Relaxed structures from a DFT study of the aqueous equilibrium [Ti(OH)4(H2O)2] ⇌ [TiO(OH)3]⁻ + 2 H2O + H⁺

They can include metastable forms and fragments. Learned potentials proposed many of the starting structures.

A dissolved species with 12 outer waters (30 H, 17 O and 1 Ti atoms, singlet), relaxed in B3LYP-D4 in a continuum of water:
48
pbc="F F F"
Ti -0.366 0.539 0.659
O 1.268 1.315 0.965
O -2.372 -0.471 0.224
O 0.328 -1.053 -0.104
O -0.968 0.521 2.376
O -1.039 1.794 -0.519
H -1.928 0.553 2.593
H -0.217 -1.86 0.026
H -2.27 -1.422 0.47
H -2.669 -0.485 -0.726
H 1.892 1.471 0.213
H -0.441 2.55 -0.767
O 2.196 0.967 3.508
H 3.126 1.236 3.553
H 1.919 1.154 2.577
O -0.32 3.424 -4.04
H 0.363 3.364 -4.724
H -0.571 2.488 -3.842
O -0.508 -2.827 3.357
H 0.411 -2.443 3.345
H -0.425 -3.667 3.831
O -1.485 -2.957 0.844
H -1.802 -3.844 0.619
H -1.146 -3 1.779
O 0.694 3.693 -1.447
H 1.476 3.099 -1.456
H 0.386 3.703 -2.382
O 2.669 1.701 -1.354
H 2.337 0.922 -1.865
H 3.632 1.711 -1.461
O -3.169 -0.587 -2.363
H -3.14 -1.505 -2.671
H -2.404 -0.14 -2.8
O 2.005 -1.805 3.304
H 2.057 -0.833 3.466
H 2.34 -1.904 2.382
O -1.006 0.909 -3.124
H -1.068 1.234 -2.19
H -0.177 0.379 -3.11
O 1.37 -0.411 -2.52
H 1.001 -0.781 -1.676
H 1.81 -1.148 -2.97
O 2.81 -1.849 0.65
H 2.95 -2.722 0.256
H 1.92 -1.559 0.323
O -3.756 0.552 2.39
H -4.205 -0.158 2.874
H -3.512 0.155 1.524

A dissolved species with 12 outer waters (32 H, 18 O and 1 Ti atoms, singlet), relaxed in B3LYP-D4 in a continuum of water:
51
pbc="F F F"
Ti 0.196 0.953 -0.665
O 1.24 1.756 -1.966
O -1.486 1.12 -1.29
O 0.528 -0.861 -1.303
O 0.288 2.408 0.529
O 2.037 0.247 0.591
O -0.8 -0.226 1.25
H 1.722 1.178 -2.584
H -2.248 0.48 -1.206
H -0.088 -1.097 -2.04
H 1.137 2.897 0.652
H 1.844 0.356 1.554
H 2.162 -0.705 0.451
H -0.226 -0.04 2.029
H -0.687 -1.19 1.08
O 1.051 0.552 3.132
H 0.54 1.384 3.325
H 1.23 0.119 3.979
O 1.212 -2.716 -4.575
H 1.489 -3.603 -4.3
H 1.795 -2.099 -4.07
O -3.568 -0.555 -0.976
H -3.678 -0.416 -0.01
H -3.238 -1.477 -1.07
O -1.113 -1.718 -3.379
H -1.598 -2.362 -2.821
H -0.389 -2.214 -3.822
O -2.453 -3.086 -1.339
H -2.943 -3.919 -1.278
H -1.712 -3.149 -0.687
O 2.634 3.866 0.816
H 3.301 3.198 0.527
H 2.825 4.022 1.753
O -0.304 -2.753 0.306
H 0.354 -3.372 0.654
H 0.174 -2.14 -0.328
O 4.214 1.811 -0.109
H 4.977 1.574 0.44
H 3.512 1.162 0.131
O -0.447 2.782 3.107
H -0.294 2.7 2.13
H -1.409 2.611 3.229
O 2.545 -0.817 -3.065
H 3.418 -0.987 -2.682
H 1.901 -0.885 -2.307
O -3.441 0.053 1.777
H -3.721 -0.691 2.333
H -2.464 -0.069 1.651
O -3.193 2.321 3.357
H -3.359 1.502 2.829
H -3.466 2.096 4.259

A dissolved species with 12 outer waters (32 H, 18 O and 1 Ti atoms, singlet), relaxed in B3LYP-D4 in a continuum of water:
51
pbc="F F F"
Ti 0.496 0.614 -0.443
O 1.799 1.316 -1.568
O -1.042 0.582 -1.46
O 0.898 -1.267 -0.864
O 0.139 2.172 0.481
O 1.976 0.184 1.171
O -0.868 -0.582 1.329
H 2.206 0.692 -2.203
H -1.204 -0.231 -2.004
H 0.179 -1.656 -1.411
H 0.768 2.748 0.985
H 1.8 0.658 2.025
H 1.981 -0.769 1.406
H -1.023 -0.028 2.132
H -0.304 -1.322 1.622
O 1.994 3.635 1.839
H 1.984 2.956 2.545
H 2.691 3.351 1.201
O -1.188 -1.821 -2.665
H -0.646 -2.179 -3.404
H -1.857 -2.487 -2.382
O -3.369 -1.446 0.478
H -3.644 -0.59 0.083
H -2.464 -1.239 0.811
O 0.703 -2.435 -4.587
H 0.959 -3.364 -4.687
H 1.439 -2.02 -4.076
O -1.318 1.157 3.397
H -1.809 1.794 2.809
H -1.909 0.945 4.134
O 3.665 2.836 -0.224
H 4.377 2.235 0.04
H 3.029 2.269 -0.728
O 2.542 -1.121 -2.973
H 2.041 -1.292 -2.127
H 3.424 -1.498 -2.84
O 1.272 -2.49 1.425
H 1.166 -2.251 0.461
H 1.697 -3.359 1.46
O 1.409 1.465 3.499
H 0.427 1.384 3.58
H 1.781 1.104 4.317
O -2.311 2.775 1.481
H -1.418 2.65 1.07
H -2.897 2.278 0.869
O -3.51 1.176 -0.5
H -4.069 1.55 -1.197
H -2.622 1.026 -0.918
O -3.183 -3.303 -1.517
H -2.923 -4.142 -1.106
H -3.264 -2.66 -0.764

A dissolved species with 12 outer waters (32 H, 18 O and 1 Ti atoms, singlet), relaxed in B3LYP-D4 in a continuum of water:
51
pbc="F F F"
Ti -0.249 0.919 -0.636
O 0.755 0.991 -2.236
O -1.719 1.87 -1.101
O -0.999 -0.849 -1.031
O 0.659 2.298 0.252
O 1.403 -0.38 0.168
O -1.136 0.464 1.373
H 0.77 0.174 -2.764
H -2.287 1.729 -1.903
H -1.838 -0.874 -1.537
H 1.618 2.297 0.479
H 1.799 -0.22 1.056
H 1.503 -1.34 -0.032
H -0.644 0.733 2.195
H -1.341 -0.478 1.468
O -3.209 1.378 -3.311
H -3.309 0.402 -3.19
H -4.11 1.734 -3.276
O -0.904 1.018 6.021
H -1.705 0.471 5.998
H -0.312 0.556 6.636
O 3.392 2.285 0.797
H 3.527 1.891 -0.097
H 3.292 1.533 1.416
O -0.975 -3.102 0.378
H -1.034 -2.224 -0.1
H -1.092 -2.889 1.316
O -3.206 -1.285 -2.759
H -4.003 -1.751 -2.464
H -2.719 -1.916 -3.35
O -1.619 -2.877 -4.308
H -0.772 -2.685 -3.83
H -1.768 -3.828 -4.191
O -0.103 3.82 2.335
H 0.099 3.32 1.498
H -1.039 4.062 2.264
O 0.534 -2 -2.89
H 1.153 -2.561 -2.393
H -0.034 -1.605 -2.171
O 2.501 0.294 2.574
H 2.899 -0.354 3.174
H 1.717 0.673 3.048
O 3.439 1.433 -1.842
H 2.472 1.27 -1.991
H 3.863 0.579 -2.014
O 0.207 1.37 3.522
H 0.094 2.322 3.281
H -0.189 1.246 4.416
O 1.637 -3.081 -0.393
H 2.251 -3.568 0.176
H 0.732 -3.268 -0.037

A dissolved species with 12 outer waters (32 H, 18 O and 1 Ti atoms, singlet), relaxed in B3LYP-D4 in a continuum of water:
51
pbc="F F F"
Ti -0.613 0.039 -0.792
O 0.551 0.912 -1.909
O -2.06 -0.064 -1.895
O 0.016 -1.795 -1.067
O -1.063 1.492 0.3
O 1.103 -0.22 0.825
O -1.985 -1.05 0.869
H 0.858 0.475 -2.75
H -3.01 -0.087 -1.594
H -0.561 -2.317 -1.645
H -0.594 1.701 1.14
H 1.009 0.436 1.565
H 1.123 -1.121 1.212
H -2.125 -0.469 1.63
H -1.828 -1.955 1.242
O -1.306 -1.367 -4.209
H -1.835 -1.061 -4.961
H -1.666 -0.885 -3.425
O 2.298 3.684 1.301
H 2.413 3.267 0.406
H 1.874 4.538 1.13
O 0.992 -2.99 1.077
H 1.766 -3.547 0.905
H 0.657 -2.688 0.185
O 3.597 -0.125 -0.38
H 2.751 -0.165 0.128
H 4.291 -0.356 0.255
O 0.632 1.851 2.432
H 1.24 2.574 2.133
H 0.523 1.93 3.408
O 2.672 2.437 -1.091
H 3.232 1.671 -0.846
H 1.843 1.993 -1.396
O 1.324 -0.433 -4.145
H 0.43 -0.832 -4.256
H 1.825 -1.072 -3.586
O -4.609 0.103 -1.029
H -4.378 0.808 -0.371
H -4.859 -0.667 -0.497
O 0.322 2.058 5.169
H 0.6 1.253 5.634
H -0.603 2.183 5.435
O 2.511 -2.031 -2.188
H 3.041 -1.415 -1.639
H 1.619 -1.997 -1.763
O -1.533 -3.559 1.869
H -1.638 -3.594 2.832
H -0.558 -3.52 1.713
O -3.685 2.087 0.589
H -2.713 1.886 0.518
H -3.893 2.002 1.532

A dissolved species with 12 outer waters (32 H, 18 O and 1 Ti atoms, singlet), relaxed in B3LYP-D4 in a continuum of water:
51
pbc="F F F"
Ti -0.382 1.408 -0.866
O 0.81 2.737 -0.294
O -1.385 -0.521 -1.145
O 0.638 0.886 -2.397
O -1.238 1.314 0.796
O -1.637 2.367 -1.804
H -2.007 0.785 1.093
H 0.993 -0.021 -2.509
H -1.502 -1.081 -0.334
H -1.15 -1.151 -1.862
H 1.598 2.88 -0.856
H -1.468 2.48 -2.765
O 1.33 -0.24 0.108
H 1.464 -0.907 -0.602
H 1.075 -0.741 0.917
O 0.123 1.171 3.105
H -0.372 1.273 2.246
H 0.939 1.703 2.953
O -3.269 -0.102 2.154
H -2.977 0.175 3.06
H -4.225 0.046 2.115
O -2.002 -4.116 -0.75
H -1.924 -3.446 -0.028
H -1.509 -4.889 -0.435
O 3.736 0.987 0.386
H 4.442 0.334 0.501
H 2.895 0.464 0.319
O 1.612 -1.738 -2.186
H 0.814 -2.247 -2.469
H 2.381 -2.169 -2.586
O 2.199 2.699 2.09
H 2.916 2.121 1.762
H 1.635 2.798 1.284
O 3.065 2.279 -2.056
H 2.287 1.732 -2.305
H 3.443 1.817 -1.277
O 0.541 -1.408 2.466
H 0.446 -0.503 2.867
H 1.155 -1.903 3.027
O -0.841 -2.706 -2.749
H -1.272 -3.318 -2.095
H -1.228 -2.902 -3.614
O -0.532 2.222 -4.441
H -0.015 1.636 -3.831
H -1.026 1.616 -5.013
O -2.189 0.731 4.527
H -2.048 0.018 5.168
H -1.292 0.944 4.178
O -1.731 -2.07 1.058
H -2.402 -1.494 1.495
H -0.914 -1.951 1.594

A dissolved species with 12 outer waters (32 H, 18 O and 1 Ti atoms, singlet), relaxed in B3LYP-D4 in a continuum of water:
51
pbc="F F F"
Ti 0.649 0.604 0.682
O 2.076 1.698 0.268
O -0.932 -0.993 1.276
O 0.761 -0.444 -0.923
O 0.664 0.883 2.517
O -0.783 1.677 0.212
H 0.512 0.209 3.195
H 0.365 -1.336 -1.018
H -0.521 -1.88 1.395
H -1.572 -1.103 0.527
H 2.254 2.022 -0.653
H -1.227 1.553 -0.662
O 2.23 -1.163 1.34
H 2.834 -1.239 0.571
H 2.796 -0.887 2.107
O -2.016 1.12 -2.189
H -1.213 1.083 -2.761
H -2.639 1.725 -2.619
O 2.464 2.566 -2.293
H 3.328 2.305 -2.647
H 1.811 1.984 -2.752
O -5.084 1.414 0.273
H -5.83 1.812 0.747
H -4.309 1.498 0.888
O 0.541 -3.363 1.279
H 0.298 -3.398 0.33
H 1.269 -2.702 1.324
O 3.37 -1.149 -1.239
H 2.434 -0.827 -1.278
H 3.91 -0.355 -1.37
O 0.503 0.858 -3.206
H 0.63 0.299 -2.382
H 0.698 0.277 -3.956
O -5.248 -1.241 -0.308
H -5.272 -0.284 -0.048
H -5.465 -1.728 0.502
O -2.57 -1.281 -0.891
H -2.45 -0.448 -1.402
H -3.537 -1.34 -0.691
O 3.934 2.207 2.157
H 3.28 2.057 1.424
H 4.776 2.387 1.713
O -2.903 1.574 1.905
H -2.108 1.622 1.312
H -2.812 0.72 2.353
O -0.471 -2.954 -1.314
H -1.346 -2.499 -1.271
H -0.408 -3.339 -2.2
O 3.766 -0.229 3.373
H 3.924 0.667 2.978
H 4.641 -0.642 3.428

A dissolved species with 12 outer waters (32 H, 18 O and 1 Ti atoms, singlet), relaxed in B3LYP-D4 in a continuum of water:
51
pbc="F F F"
Ti 0.101 1.469 -0.534
O 1.613 2.411 -0.779
O -1.735 -0.214 -0.077
O 0.155 0.471 -2.2
O -0.275 1.882 1.258
O -1.235 2.646 -1.172
H -1.175 1.844 1.658
H -0.383 -0.336 -2.304
H -1.715 -0.925 -0.756
H -2.565 0.29 -0.213
H 2.502 2.058 -1.07
H -1.291 2.699 -2.148
O 1.191 -0.301 0.266
H 1.179 -1.165 -0.216
H 1.004 -0.469 1.221
O -3.602 1.815 -0.2
H -4.366 2.023 -0.757
H -2.812 2.253 -0.619
O 3.979 1.359 -1.506
H 3.593 0.645 -2.064
H 4.174 0.915 -0.651
O -3.348 -3.315 3.091
H -2.924 -4.109 2.729
H -4.229 -3.305 2.683
O 3.346 0.274 3.542
H 2.388 0.076 3.441
H 3.68 -0.404 4.148
O 0.652 -0.072 2.919
H 0.386 0.776 2.484
H -0.204 -0.549 3.009
O -0.862 2.216 -4.017
H -1.617 1.802 -4.46
H -0.454 1.493 -3.474
O 3.97 -0.163 0.835
H 3.028 -0.246 0.575
H 3.911 0.037 1.796
O 2.516 -0.572 -2.874
H 1.641 -0.116 -2.703
H 2.591 -0.652 -3.837
O 1.406 -2.52 -1.299
H 1.943 -3.273 -1.01
H 1.951 -2.015 -1.95
O -1.183 -2.054 -2.011
H -1.664 -2.686 -2.565
H -0.309 -2.458 -1.803
O -1.924 -0.985 2.57
H -1.859 -0.87 1.593
H -2.427 -1.816 2.723
O -2.811 1.683 2.48
H -3.272 1.727 1.615
H -2.662 0.725 2.636

A dissolved species with 12 outer waters (32 H, 18 O and 1 Ti atoms, singlet), relaxed in B3LYP-D4 in a continuum of water:
51
pbc="F F F"
Ti 0.257 0.781 -0.429
O 1.709 1.897 -0.63
O -1.507 -0.955 -0.023
O 0.401 -0.166 -2.11
O -0.093 1.091 1.365
O -1.142 1.871 -1.078
H -1.003 1.048 1.76
H 0.54 -1.133 -2.112
H -1.245 -1.897 0.074
H -2.222 -0.937 -0.698
H 2.211 1.825 -1.475
H -1.386 1.787 -2.02
O 1.566 -0.87 0.23
H 1.497 -1.702 -0.3
H 1.504 -1.091 1.184
O 2.542 1.169 -3.214
H 1.793 0.575 -2.96
H 3.324 0.596 -3.225
O 1.041 -2.892 -1.478
H 1.689 -3.56 -1.745
H 0.394 -3.346 -0.884
O -0.743 -3.599 0.406
H -0.33 -3.573 1.311
H -1.418 -4.294 0.432
O 0.494 -3.357 2.799
H 0.735 -2.405 2.91
H -0.047 -3.574 3.573
O -3.539 -0.619 -1.889
H -2.992 -0.255 -2.628
H -4.031 -1.366 -2.26
O -3.676 1.587 -0.071
H -3.902 0.79 -0.591
H -2.764 1.788 -0.394
O 1.191 -0.72 2.98
H 0.683 0.003 2.537
H 2.089 -0.338 3.142
O -2.629 1.068 2.406
H -3.116 1.189 1.552
H -2.856 0.173 2.7
O 3.125 2.6 1.589
H 2.638 2.353 0.762
H 3.904 3.09 1.288
O 3.646 0.484 3.235
H 3.513 1.24 2.608
H 4.344 -0.055 2.834
O -1.727 0.545 -3.563
H -1.607 0.543 -4.524
H -0.882 0.193 -3.17
O -0.903 4.451 -0.124
H -0.986 3.536 -0.48
H -0.085 4.431 0.394

A dissolved species (3 H, 4 O and 1 Ti atoms, charge -1, singlet), relaxed in B3LYP-D4 in a continuum of water:
8
pbc="F F F"
Ti -0.022 0.045 -0.043
O -0.571 1.197 -1.131
O 1.467 -0.88 -0.747
O 0.498 0.856 1.581
O -1.375 -1.215 0.333
H 1.815 -0.668 -1.626
H 0.439 1.814 1.708
H -2.251 -1.148 -0.076

A dissolved species (5 H, 5 O and 1 Ti atoms, charge -1, singlet), relaxed in B3LYP-D4 in a continuum of water:
11
pbc="F F F"
Ti -0.074 -0.129 -0.013
O 0.299 1.111 -1.448
O 0.896 1.065 1.116
O -1.94 0.047 -0.141
O 0.762 -1.471 -1.053
O -0.293 -1.335 1.457
H 0.247 2.058 -1.254
H 0.874 0.816 2.052
H -2.274 0.554 -0.896
H 1.096 -1.156 -1.907
H 0.407 -1.56 2.086

A dissolved species (3 H, 4 O and 1 Ti atoms, charge -1, singlet), relaxed in B3LYP-D4 in a continuum of water:
8
pbc="F F F"
Ti -0.164 -0.01 0.184
O -1.168 0.195 1.513
O 1.648 -0.068 0.698
O -0.66 -1.652 -0.625
O -0.365 1.402 -1.048
H 1.915 -0.044 1.629
H -0.165 -1.912 -1.418
H -1.039 2.088 -0.934

A dissolved species (3 H, 4 O and 1 Ti atoms, charge -1, singlet), relaxed in B3LYP-D4 in a continuum of water:
8
pbc="F F F"
Ti 0.376 -0.075 -0.184
O -0.975 -1.383 -0.146
O 1.758 -0.626 -0.963
O -0.244 1.445 -1.128
O 0.865 0.384 1.587
H -0.859 -2.265 -0.529
H -1.07 1.839 -0.808
H 0.15 0.682 2.17
